Relaxed structures: R-3m AgScO2(01-12) on Fd-3m Si(111)

4 cells of AgScO2(01-12) on 7 of Si(111), with [2-1-10] along [1-21]; the film is strained by +4.0% and +4.0% in the plane and −3.0% along its normal. The learned potential PET-MAD placed the film on the substrate, for up to three pairs of terminations. DFT then relaxed up to 6 Å on each side of the interface, with the rest of the substrate held and the rest of the film rigid, and the same atoms of each slab alone.

The interface (28 Ag, 7 H, 56 O, 28 Sc and 112 Si atoms), relaxed in r2SCAN+rVV10:
231
Lattice="0 6.6516 0 -13.441 -3.3258 0 0 0 56" pbc="T T F"
H -13.43 -3.32 6.699
H -11.509 0.006 6.699
H -7.669 0.006 6.699
H -3.829 0.006 6.699
H -9.589 3.332 6.699
H -5.749 3.332 6.699
H -1.909 3.332 6.699
Si -13.432 -3.322 8.193
Si -11.512 0.004 8.193
Si -7.672 0.004 8.193
Si -3.832 0.004 8.193
Si -9.592 3.33 8.193
Si -5.752 3.33 8.193
Si -1.911 3.33 8.193
Si -11.513 -2.215 8.949
Si -13.433 1.111 8.949
Si -9.593 1.111 8.949
Si -5.753 1.111 8.949
Si -1.913 1.111 8.949
Si -7.673 4.437 8.949
Si -3.833 4.437 8.949
Si -11.512 -2.214 11.298
Si -13.432 1.112 11.298
Si -9.591 1.112 11.298
Si -5.751 1.112 11.298
Si -1.911 1.112 11.298
Si -7.671 4.438 11.298
Si -3.831 4.438 11.298
Si -13.431 -1.106 12.078
Si -9.591 -1.106 12.078
Si -5.751 -1.106 12.078
Si -11.511 2.22 12.078
Si -7.671 2.22 12.078
Si -3.831 2.22 12.078
Si -1.911 5.546 12.078
Si -9.601 -1.109 14.425
Si -5.76 -1.109 14.425
Si -11.521 2.217 14.425
Si -7.681 2.217 14.425
Si -3.84 2.217 14.425
Si 0 2.217 14.425
Si -1.92 5.543 14.425
Si -11.521 0 15.209
Si -7.681 0 15.209
Si -3.84 0 15.209
Si 0 0 15.209
Si -9.601 3.326 15.209
Si -5.76 3.326 15.209
Si -1.92 3.326 15.209
Si -11.521 0 17.56
Si -7.681 0 17.56
Si -3.84 0 17.56
Si 0 0 17.56
Si -9.601 3.326 17.56
Si -5.76 3.326 17.56
Si -1.92 3.326 17.56
Si -11.521 -2.217 18.344
Si -9.601 1.109 18.344
Si -5.76 1.109 18.344
Si -1.92 1.109 18.344
Si -7.681 4.434 18.344
Si -3.84 4.434 18.344
Si 0 4.434 18.344
Si -11.521 -2.217 20.696
Si -9.601 1.109 20.696
Si -5.76 1.109 20.696
Si -1.92 1.109 20.696
Si -7.681 4.434 20.696
Si -3.84 4.434 20.696
Si 0 4.434 20.696
Si -9.601 -1.109 21.48
Si -5.76 -1.109 21.48
Si -11.521 2.217 21.48
Si -7.681 2.217 21.48
Si -3.84 2.217 21.48
Si 0 2.217 21.48
Si -1.92 5.543 21.48
Si -9.601 -1.109 23.831
Si -5.76 -1.109 23.831
Si -11.521 2.217 23.831
Si -7.681 2.217 23.831
Si -3.84 2.217 23.831
Si 0 2.217 23.831
Si -1.92 5.543 23.831
Si -11.521 0 24.615
Si -7.681 0 24.615
Si -3.84 0 24.615
Si 0 0 24.615
Si -9.601 3.326 24.615
Si -5.76 3.326 24.615
Si -1.92 3.326 24.615
Si -13.429 -3.319 26.922
Si -11.505 -0.016 26.965
Si -7.704 -0.004 27.005
Si -3.825 -0.016 26.979
Si -9.579 3.312 26.996
Si -5.776 3.343 26.978
Si -1.952 3.316 26.958
Si -0.007 4.436 27.625
Si -11.515 -2.243 27.732
Si -5.756 1.117 27.706
Si -1.884 1.099 27.735
Si -9.624 1.108 27.84
Si -7.68 4.44 27.844
Si -3.86 4.42 27.805
Si -0.071 4.462 29.925
Si -5.78 1.111 30.044
Si -11.527 -2.272 30.073
Si -1.852 1.021 30.084
Si -3.845 4.367 30.181
Si -9.676 1.063 30.253
Si -7.7 4.401 30.26
Si -13.374 -1.016 30.761
Si -7.696 2.146 30.94
Si -3.786 2.071 30.86
Si -11.683 2.187 30.947
Si -9.69 -1.186 30.983
Si -5.737 -1.045 30.959
Si -1.911 5.46 30.965
O -13.208 -0.666 32.392
O -5.701 -0.687 32.595
O -12.05 2.206 32.594
Ag -3.291 0.083 32.734
Ag -3.442 2.772 33.174
Ag -9.856 -0.969 33.388
Ag -10.15 2.815 33.529
O -5.596 3.035 33.517
Sc -0.305 4.633 33.529
Sc -6.788 1.46 33.682
Sc -0.639 1.452 33.712
Sc -6.759 4.596 33.779
O -7.891 -0.264 34.202
O -8.123 3.001 34.197
O -1.3 6.273 34.168
O -1.539 3.142 34.285
O -13.208 -1.91 35.564
O -13.148 1.327 35.582
O -6.449 1.382 35.774
O -6.457 4.68 35.799
Ag -11.117 -1.947 36.051
Ag -11.111 1.355 36.148
Sc -7.756 -0.28 36.206
Ag -4.381 1.402 36.235
Sc -7.784 3.014 36.242
Sc -1.018 6.324 36.207
Sc -1.024 3.067 36.253
Ag -4.396 4.658 36.296
O -9.093 -1.955 36.693
O -9.079 1.367 36.714
O -2.295 1.353 36.684
O -2.306 4.715 36.721
O -7.433 -0.305 38.267
O -7.433 3.02 38.267
O -0.713 3.02 38.267
O -0.713 6.346 38.267
Sc -8.706 -1.945 38.788
Ag -12.068 -0.282 38.789
Ag -5.348 -0.282 38.789
Sc -8.706 1.381 38.788
Sc -1.985 1.381 38.788
Ag -12.068 3.044 38.789
Ag -5.348 3.044 38.789
Sc -1.985 4.706 38.788
O -9.984 -0.258 39.309
O -3.264 -0.258 39.309
O -9.984 3.068 39.309
O -3.264 3.068 39.309
O -8.257 -1.968 40.843
O -8.257 1.358 40.843
O -1.537 1.357 40.843
O -1.537 4.683 40.843
Ag -12.892 -1.945 41.365
Sc -9.53 -0.282 41.364
Sc -2.809 -0.282 41.364
Ag -12.892 1.381 41.365
Ag -6.172 1.381 41.365
Sc -9.53 3.044 41.364
Sc -2.809 3.043 41.364
Ag -6.172 4.707 41.365
O -10.808 -1.921 41.885
O -10.808 1.405 41.885
O -4.088 1.405 41.885
O -4.088 4.731 41.885
O -9.082 -0.305 43.419
O -2.361 -0.305 43.419
O -9.082 3.02 43.419
O -2.361 3.02 43.419
Sc -10.354 -1.945 43.94
Ag -6.996 -0.282 43.94
Sc -10.354 1.381 43.94
Sc -3.634 1.381 43.94
Ag -6.996 3.044 43.94
Ag -0.275 3.044 43.94
Sc -3.634 4.706 43.94
Ag -0.275 6.369 43.94
O -11.632 -0.258 44.46
O -4.912 -0.258 44.46
O -11.632 3.068 44.46
O -4.912 3.068 44.46
O -10.039 -1.932 46.02
O -10.039 1.394 46.02
O -3.318 1.394 46.02
O -3.318 4.719 46.02
Ag -7.978 -1.927 46.44
Ag -7.978 1.399 46.44
Ag -1.257 1.399 46.44
Ag -1.257 4.725 46.44
Sc -11.284 -0.271 46.517
Sc -4.564 -0.271 46.517
Sc -11.284 3.054 46.517
Sc -4.564 3.054 46.517
O -12.631 -1.93 46.892
O -12.631 1.395 46.892
O -5.911 1.396 46.892
O -5.911 4.721 46.892
O -11.131 -0.266 48.611
O -4.41 -0.267 48.611
O -11.131 3.059 48.611
O -4.41 3.059 48.611
Sc -12.582 -1.935 48.895
Ag -9.028 -0.268 48.916
Ag -2.308 -0.268 48.916
Sc -12.582 1.391 48.895
Sc -5.861 1.391 48.895
Ag -9.028 3.057 48.916
Ag -2.308 3.057 48.916
Sc -5.861 4.717 48.895
O -6.979 -0.268 49.308
O -6.979 3.057 49.308
O -0.258 3.057 49.308
O -0.258 6.383 49.308

The strained slab of R-3m AgScO2(01-12) alone (28 Ag, 56 O and 28 Sc atoms), relaxed in r2SCAN+rVV10:
112
Lattice="0 6.6516 0 -13.441 -3.3258 0 0 0 30.24" pbc="T T F"
O -12.131 -0.328 7.186
O -5.41 -0.329 7.186
O -12.131 2.998 7.186
O -5.41 2.997 7.185
Sc -13.246 -1.99 7.593
Ag -10.087 -0.329 7.6
Ag -3.366 -0.328 7.601
Sc -13.245 1.336 7.593
Sc -6.525 1.335 7.593
Ag -10.087 2.998 7.601
Ag -3.366 2.994 7.6
Sc -6.525 4.66 7.593
O -7.983 -0.33 7.872
O -7.983 2.996 7.872
O -1.263 2.994 7.872
O -1.263 6.322 7.872
O -13.202 -1.991 9.597
O -13.202 1.334 9.597
O -6.481 1.334 9.597
O -6.481 4.66 9.597
Sc -7.829 -0.328 9.964
Sc -7.829 2.998 9.964
Sc -1.109 2.998 9.964
Sc -1.109 6.324 9.964
Ag -11.141 -1.991 10.058
Ag -11.141 1.334 10.058
Ag -4.421 1.334 10.058
Ag -4.42 4.66 10.058
O -9.08 -1.991 10.463
O -9.08 1.335 10.463
O -2.359 1.335 10.463
O -2.359 4.661 10.463
O -7.476 -0.339 12.022
O -7.476 2.987 12.022
O -0.755 2.987 12.022
O -0.755 6.312 12.022
Sc -8.748 -1.979 12.542
Ag -12.111 -0.316 12.543
Ag -5.39 -0.316 12.543
Sc -8.748 1.347 12.542
Sc -2.028 1.347 12.542
Ag -12.111 3.01 12.543
Ag -5.39 3.01 12.543
Sc -2.028 4.673 12.542
O -10.027 -0.291 13.063
O -3.306 -0.291 13.063
O -10.027 3.034 13.063
O -3.306 3.034 13.063
O -8.3 -2.002 14.598
O -8.3 1.324 14.598
O -1.579 1.324 14.598
O -1.579 4.65 14.598
Ag -12.935 -1.979 15.119
Sc -9.573 -0.316 15.118
Sc -2.852 -0.316 15.118
Ag -12.935 1.347 15.119
Ag -6.214 1.347 15.119
Sc -9.573 3.01 15.118
Sc -2.852 3.01 15.118
Ag -6.214 4.673 15.119
O -10.851 -1.954 15.639
O -10.851 1.372 15.639
O -4.13 1.372 15.639
O -4.13 4.697 15.639
O -9.124 -0.339 17.173
O -2.404 -0.339 17.173
O -9.124 2.987 17.173
O -2.404 2.987 17.173
Sc -10.397 -1.979 17.694
Ag -7.038 -0.316 17.695
Sc -10.397 1.347 17.694
Sc -3.676 1.347 17.694
Ag -7.038 3.01 17.695
Ag -0.318 3.01 17.695
Sc -3.676 4.673 17.694
Ag -0.318 6.336 17.695
O -11.675 -0.291 18.215
O -4.955 -0.291 18.215
O -11.675 3.034 18.215
O -4.955 3.034 18.215
O -10.081 -1.966 19.774
O -10.081 1.36 19.774
O -3.361 1.36 19.774
O -3.361 4.686 19.774
Ag -8.02 -1.96 20.194
Ag -8.02 1.365 20.194
Ag -1.3 1.365 20.194
Ag -1.3 4.691 20.194
Sc -11.327 -0.305 20.271
Sc -4.607 -0.305 20.271
Sc -11.327 3.021 20.271
Sc -4.607 3.021 20.271
O -12.674 -1.964 20.647
O -12.674 1.362 20.647
O -5.953 1.362 20.647
O -5.953 4.688 20.647
O -11.173 -0.3 22.365
O -4.453 -0.3 22.365
O -11.173 3.026 22.365
O -4.453 3.026 22.365
Sc -12.624 -1.968 22.649
Sc -12.624 1.358 22.649
Sc -5.904 1.358 22.649
Sc -5.904 4.683 22.649
Ag -9.071 -0.302 22.67
Ag -2.35 -0.302 22.67
Ag -9.071 3.024 22.67
Ag -2.35 3.024 22.67
O -7.021 -0.302 23.063
O -7.021 3.024 23.063
O -0.301 3.024 23.063
O -0.301 6.35 23.063
